Relaxed structures: In0.875Al0.125As/InAs0.4375P0.5625 on InAs0.4375P0.5625(001)

Each layer is strained to the substrate's lattice, and an alloy is one quasirandom cell.

Bulk In0.875Al0.125As, strained in its (001) plane (In0.875Al0.125As), relaxed in r2SCAN+rVV10:
{"group": "C2", "cell": {"a": 11.946, "b": 11.946, "c": 12.191, "beta": 90.0}, "sites": [["Al", "4c", 0.1228, 0.6251, 0.3774], ["As", "2a", 0, 0.2511, 0], ["As", "2a", 0, 0.75, 0], ["As", "2b", 0, 0.2498, 0.5], ["As", "2b", 0, 0.7381, 0.5], ["As", "4c", 0.0005, 0.9996, 0.2523], ["As", "4c", 0.0059, 0.506, 0.2578], ["As", "4c", 0.2432, 0.7447, 0.2599], ["As", "4c", 0.244, 0.5058, 0.4925], ["As", "4c", 0.2493, 0.4995, 0.9979], ["As", "4c", 0.25, 0.25, 0.2501], ["In", "4c", 0.1227, 0.6246, 0.8726], ["In", "4c", 0.1245, 0.3773, 0.127], ["In", "4c", 0.1247, 0.8729, 0.6224], ["In", "4c", 0.1253, 0.8728, 0.1277], ["In", "4c", 0.1254, 0.3771, 0.623], ["In", "4c", 0.1274, 0.1245, 0.3774], ["In", "4c", 0.1274, 0.1255, 0.8726]]}

A superlattice of the two layers (3 Al, 33 As, 45 In and 15 P atoms), relaxed in r2SCAN:
96
Lattice="8.4471 0 0 0 8.4471 0 0 0 36.1983" pbc="T T T"
In 4.216 0.003 0.701
Al 4.226 4.223 0.71
In 0.007 8.412 0.72
In 8.441 4.253 0.751
As 2.221 4.216 2.175
As 6.222 4.225 2.171
As 6.33 8.446 2.241
As 2.117 0.007 2.265
In 2.128 2.135 3.8
In 6.32 2.13 3.76
In 2.136 6.311 3.764
In 6.309 6.317 3.758
As 8.425 2.119 5.331
As 4.227 6.336 5.331
As 8.442 6.325 5.287
As 4.246 2.111 5.359
In 4.25 4.239 6.887
In 8.419 4.242 6.874
In 4.248 8.431 6.892
In 8.42 8.425 6.88
As 2.118 0 8.405
As 2.109 4.223 8.381
As 6.337 4.326 8.48
As 6.325 8.344 8.503
In 2.135 2.125 9.937
In 6.316 2.125 9.935
In 2.133 6.321 9.937
Al 6.319 6.319 9.937
As 8.347 6.337 11.343
As 0.002 2.105 11.438
As 4.327 6.238 11.43
As 4.226 2.207 11.527
Al 4.241 4.246 12.922
In 8.434 4.246 12.93
In 4.246 8.422 12.937
In 8.424 8.42 12.942
As 2.216 4.248 14.354
As 6.232 4.227 14.381
As 2.112 8.428 14.459
As 6.335 8.446 14.511
In 2.134 2.142 15.954
In 6.314 2.154 15.996
In 2.126 6.309 15.992
In 6.322 6.294 15.998
As 0.01 2.15 17.512
As 0.001 6.301 17.533
As 4.214 2.131 17.557
As 4.224 6.318 17.555
In 8.412 0.008 19.039
In 0.01 4.219 19.13
In 4.215 4.231 19.13
In 4.257 8.442 19.073
P 6.34 8.444 20.547
P 2.115 4.232 20.6
P 6.334 4.229 20.566
As 2.105 8.443 20.573
In 6.305 2.11 22
In 6.337 6.338 22.024
In 2.148 2.148 22.076
In 2.109 6.303 22.102
P 4.253 2.116 23.525
As 8.424 2.116 23.548
P 4.25 6.332 23.516
P 8.42 6.33 23.521
In 4.275 4.228 24.982
In 8.395 4.277 25.037
In 4.27 8.444 24.974
In 8.401 8.393 25.028
As 2.127 4.241 26.508
P 6.32 4.241 26.514
As 2.128 8.43 26.501
P 6.319 8.431 26.508
In 6.335 2.114 27.943
In 2.109 2.107 28.032
In 6.293 6.334 27.992
In 2.159 6.34 28.08
As 4.251 2.115 29.534
As 8.417 2.108 29.549
P 4.254 6.332 29.529
As 8.422 6.341 29.545
In 4.238 4.273 31.038
In 4.277 8.397 31.021
In 8.434 4.227 31.097
In 8.39 8.445 31.113
P 2.133 4.244 32.502
P 6.314 4.242 32.532
As 2.149 8.431 32.557
P 6.293 8.429 32.588
In 6.256 2.138 33.984
In 2.191 2.18 34.001
In 6.307 6.309 34.044
In 2.137 6.27 34.059
As 8.444 2.121 35.431
P 8.444 6.321 35.46
P 4.228 2.228 35.556
P 4.224 6.221 35.564
